Relaxed structures from a DFT study of an interstitial N2 molecule in amorphous In-Ga-Zn oxide (In:Ga:Zn = 2:2:1)

They can include metastable forms and reference structures, such as a clean host or a free molecule. Learned potentials proposed many of the starting structures, and made any amorphous part.

A periodic cell (Ga28In28N2O98Zn14), relaxed in r2SCAN:
170
Lattice="12.9777 0 0 0 12.9777 0 0 0 12.9777" pbc="T T T"
O 5.218 5.666 0.139
O 7.784 7.774 0.161
Ga 9.252 10.718 0.173
Ga 6.213 11.105 0.23
Zn 4.841 3.643 0.418
Zn 2.105 2.438 0.531
In 3.31 6.509 0.455
O 5.999 12.9 0.466
In 12.744 10.137 0.627
In 10.893 5.138 0.697
O 9.423 3.726 0.752
Ga 9.558 7.811 0.818
O 1.902 9.913 0.9
O 3.39 1.095 1.027
O 4.734 10.254 1.104
O 12.756 12.286 1.147
O 9.077 0.777 1.203
O 7.735 10.825 1.247
O 10.162 9.514 1.294
In 6.503 6.717 1.501
Ga 0.5 6.837 1.579
O 12.527 8.362 1.784
O 12.477 5.365 2.005
O 9.879 6.479 2.04
O 4.633 7.456 2.136
In 7.288 0.13 2.202
O 1.656 3.207 2.254
O 2.164 6.442 2.254
In 9.563 2.465 2.436
O 4.638 3.601 2.358
O 7.156 4.986 2.449
Zn 3.842 0.255 2.632
O 11.65 2.587 2.615
Ga 4.756 9.228 2.665
Ga 2.035 10.339 2.717
Ga 0.034 3.835 2.811
O 7.517 2.126 3.024
Zn 8.067 9.757 3.013
Ga 12.585 12.3 3.02
Ga 6.312 3.534 3.117
O 7.524 7.692 3.08
O 0.254 10.53 3.075
O 5.581 0.026 3.409
Ga 3.124 3.293 3.364
In 11.366 9.361 3.383
O 10.98 11.595 3.546
O 2.767 11.839 3.483
In 8.718 5.861 3.601
O 3.156 9.189 3.639
O 6.047 9.746 3.802
O 8.102 11.802 3.776
In 3.288 6.705 3.929
O 0.175 0.601 4.184
O 3.398 1.66 4.206
O 9.362 3.92 4.207
O 9.517 9.214 4.239
O 9.856 1.189 4.445
O 12.963 3.917 4.641
Ga 9.667 12.316 4.613
In 11.749 2.042 4.741
O 2.927 4.575 4.654
Zn 6.516 11.417 4.863
O 6.085 3.336 4.967
O 12.248 8.203 4.989
Zn 1.804 1.006 5.118
O 5.029 6.644 5.085
In 6.71 7.97 5.097
In 5.255 1.173 5.188
In 8.254 2.444 5.284
In 3.414 11.027 5.345
O 8.117 6.409 5.504
O 2.32 7.228 5.685
O 7.213 0.805 5.928
Zn 5.317 4.879 5.949
Ga 0.922 8.341 5.871
Zn 9.212 9.878 6.032
O 5.118 12.098 6.001
O 7.262 9.767 6.145
O 1.481 10.063 6.096
Ga 12.315 4.545 6.263
Ga 2.332 4.029 6.394
O 9.748 11.707 6.357
O 2.275 12.578 6.403
O 10.939 5.757 6.531
Ga 11.414 7.539 6.539
O 11.627 2.885 6.646
O 1.74 2.276 6.705
O 4.149 9.557 6.677
Zn 3.966 7.46 6.79
In 8.844 5.118 6.905
O 12.013 12.95 7.046
In 0.525 11.626 7.099
O 8.784 3.124 7.211
O 0.888 4.973 7.164
O 10.1 8.588 7.225
O 4.83 1.577 7.344
O 3.878 4.471 7.256
O 5.865 7.653 7.424
O 0.047 7.769 7.456
O 6.508 4.815 7.647
In 6.011 9.76 7.834
In 6.574 0.367 7.858
In 2.969 0.903 8.008
Ga 10.335 12.595 7.976
In 12.568 1.797 8.13
In 2.796 9.795 8.249
In 5.207 3.333 8.546
O 8.42 6.407 8.542
O 8.545 0.03 8.565
Ga 6.52 6.407 8.559
O 2.933 7.601 8.608
In 1.15 6.438 8.667
Ga 9.142 8.158 8.682
O 0.961 10.559 8.844
O 10.769 1.18 9.033
O 6.291 11.583 8.96
O 3.386 11.952 9
O 1.139 0.586 9.062
In 8.962 2.245 9.161
O 7.787 9.303 9.153
O 6.767 2.022 9.344
O 10.445 11.207 9.351
O 4.523 9.628 9.492
O 3.182 2.534 9.672
O 12.914 3.039 9.8
In 8.299 11.338 9.939
O 10.133 3.894 9.994
O 4.897 4.67 10.153
O 9.891 7.545 10.214
Zn 4.189 7.846 10.22
Ga 4.812 11.401 10.242
O 1.869 5.253 10.314
Zn 9.371 5.625 10.286
O 12.613 6.683 10.292
O 6.103 7.147 10.269
In 1.688 11.916 10.308
Zn 1.442 2.044 10.444
Ga 3.251 4.094 10.69
N 1.563 8.31 10.806
O 4.927 0.203 10.904
Ga 11.31 11.105 10.939
Ga 11.491 3.061 10.952
N 1.329 9.336 11.11
Ga 11.422 7.8 11.151
In 7.294 8.639 11.261
In 6.662 1.146 11.441
O 8.679 2.097 11.418
Zn 6.106 5.468 11.402
O 12.905 11.97 11.381
O 7.977 5.147 11.543
Ga 0.47 5.52 11.496
O 8.925 9.914 11.531
O 6.041 10.367 11.553
O 8.114 12.579 11.611
O 11.864 9.498 11.733
O 3.281 11.292 11.69
O 11.254 1.522 12.083
O 3.799 8.133 12.147
O 1.18 1.365 12.209
O 12.19 4.344 12.165
Ga 9.551 0.656 12.381
Ga 8.142 3.57 12.433
O 3.092 3.926 12.537
O 10.515 11.91 12.475
Zn 4.052 0.142 12.593
Ga 12.649 0.398 12.61
O 10.774 6.962 12.646
O 6.432 2.872 12.68
O 1.199 6.551 12.842
Ga 3.427 9.819 12.798

A periodic cell (Ga28In28N2O98Zn14), relaxed in HSE06:
170
Lattice="12.9777 0 0 0 12.9777 0 0 0 12.9777" pbc="T T T"
O 5.173 5.681 0.135
O 7.759 7.751 0.149
Ga 9.252 10.686 0.174
Ga 6.223 11.134 0.224
Zn 4.834 3.659 0.404
Zn 2.107 2.383 0.537
In 3.332 6.615 0.494
O 6.009 12.921 0.482
In 12.792 10.147 0.626
O 9.434 3.729 0.733
In 10.904 5.135 0.696
Ga 9.528 7.779 0.821
O 1.925 9.936 0.92
O 3.299 0.973 1.055
O 4.742 10.287 1.108
O 12.735 12.271 1.138
O 9.077 0.79 1.199
O 7.737 10.843 1.234
O 10.092 9.474 1.324
In 6.5 6.707 1.494
Ga 0.508 6.853 1.58
O 12.531 8.384 1.771
O 12.495 5.376 1.986
O 9.867 6.444 2.032
O 4.659 7.481 2.12
In 7.301 0.139 2.202
O 1.663 3.213 2.252
O 4.647 3.551 2.342
O 2.176 6.52 2.27
In 9.564 2.475 2.417
O 7.136 4.983 2.436
O 11.646 2.613 2.603
Zn 3.857 0.235 2.667
Ga 4.772 9.249 2.659
Ga 2.05 10.333 2.748
Ga 0.043 3.847 2.801
O 7.53 2.126 3.01
Zn 8.104 9.761 2.992
Ga 12.59 12.297 3.017
Ga 6.316 3.518 3.105
O 7.534 7.67 3.068
O 0.267 10.534 3.076
O 5.607 0.041 3.424
Ga 3.133 3.292 3.359
In 11.379 9.364 3.39
O 2.79 11.812 3.532
In 8.704 5.837 3.585
O 3.179 9.17 3.628
O 10.995 11.589 3.552
O 6.083 9.742 3.776
O 8.117 11.817 3.765
In 3.285 6.732 3.95
O 0.173 0.614 4.164
O 3.415 1.665 4.21
O 9.351 3.907 4.173
O 9.536 9.215 4.233
O 9.873 1.192 4.451
O 12.94 3.938 4.626
O 2.93 4.59 4.632
Ga 9.678 12.32 4.608
In 11.754 2.06 4.711
Zn 6.503 11.426 4.816
O 6.097 3.345 4.952
O 12.255 8.213 5.004
Zn 1.807 1.013 5.114
O 5.036 6.672 5.077
In 6.727 7.967 5.063
In 5.266 1.188 5.196
In 8.272 2.452 5.281
In 3.41 11.057 5.398
O 8.105 6.383 5.484
O 2.322 7.251 5.694
O 7.211 0.847 5.943
Zn 5.351 4.902 5.938
Ga 0.918 8.352 5.9
Zn 9.204 9.865 6.027
O 5.134 12.11 5.99
O 7.253 9.722 6.146
O 1.476 10.071 6.125
Ga 12.336 4.535 6.273
O 9.736 11.698 6.343
Ga 2.36 4.041 6.383
O 2.262 12.59 6.419
O 10.952 5.746 6.535
Ga 11.416 7.53 6.544
O 11.682 2.858 6.63
O 1.79 2.293 6.672
O 4.139 9.583 6.705
Zn 3.958 7.48 6.803
In 8.847 5.147 6.914
In 0.543 11.628 7.139
O 12.002 12.897 7.09
O 8.809 3.158 7.197
O 3.91 4.476 7.232
O 0.912 4.982 7.159
O 10.091 8.57 7.222
O 4.836 1.573 7.351
O 5.831 7.652 7.459
O 0.043 7.75 7.467
O 6.521 4.827 7.656
In 6.013 9.75 7.834
In 6.57 0.356 7.851
In 2.958 0.935 8.005
Ga 10.305 12.557 7.976
In 12.512 1.755 8.15
In 2.8 9.795 8.28
In 5.226 3.337 8.519
O 8.414 6.424 8.545
Ga 6.519 6.415 8.57
O 2.91 7.612 8.629
O 8.52 12.966 8.558
In 1.15 6.43 8.679
Ga 9.148 8.17 8.695
O 0.982 10.556 8.868
O 6.275 11.574 8.947
O 1.122 0.582 9.042
O 10.713 1.163 9.007
O 3.374 11.981 9.009
In 8.951 2.256 9.143
O 7.78 9.296 9.168
O 6.781 2.023 9.32
O 10.424 11.191 9.371
O 4.52 9.643 9.498
O 3.155 2.521 9.635
O 12.872 3.008 9.791
In 8.281 11.333 9.948
O 10.114 3.886 10.01
O 4.903 4.633 10.143
O 9.944 7.531 10.184
Zn 4.19 7.864 10.224
Ga 4.802 11.423 10.23
O 1.871 5.224 10.312
Zn 9.363 5.631 10.292
O 12.65 6.696 10.326
O 6.093 7.144 10.284
In 1.68 11.937 10.306
Zn 1.418 2.046 10.431
Ga 3.258 4.059 10.672
N 1.566 8.322 10.839
O 4.943 0.206 10.922
Ga 11.476 3.065 10.966
Ga 11.298 11.091 10.951
N 1.319 9.335 11.15
Ga 11.433 7.794 11.17
In 7.252 8.652 11.273
In 6.665 1.165 11.425
O 8.672 2.092 11.411
Zn 6.09 5.455 11.404
O 12.893 11.961 11.37
O 7.964 5.144 11.537
Ga 0.498 5.516 11.513
O 8.892 9.9 11.535
O 6.022 10.375 11.563
O 8.094 12.587 11.598
O 3.264 11.309 11.675
O 11.853 9.496 11.77
O 11.239 1.508 12.073
O 1.152 1.352 12.191
O 12.195 4.352 12.16
O 3.797 8.182 12.153
Ga 9.534 0.647 12.378
Ga 8.149 3.57 12.419
O 3.106 3.794 12.489
O 10.488 11.897 12.471
Zn 4.062 0.138 12.605
Ga 12.634 0.386 12.597
O 10.751 6.949 12.644
O 6.433 2.89 12.654
Ga 3.44 9.867 12.803
O 1.238 6.534 12.861
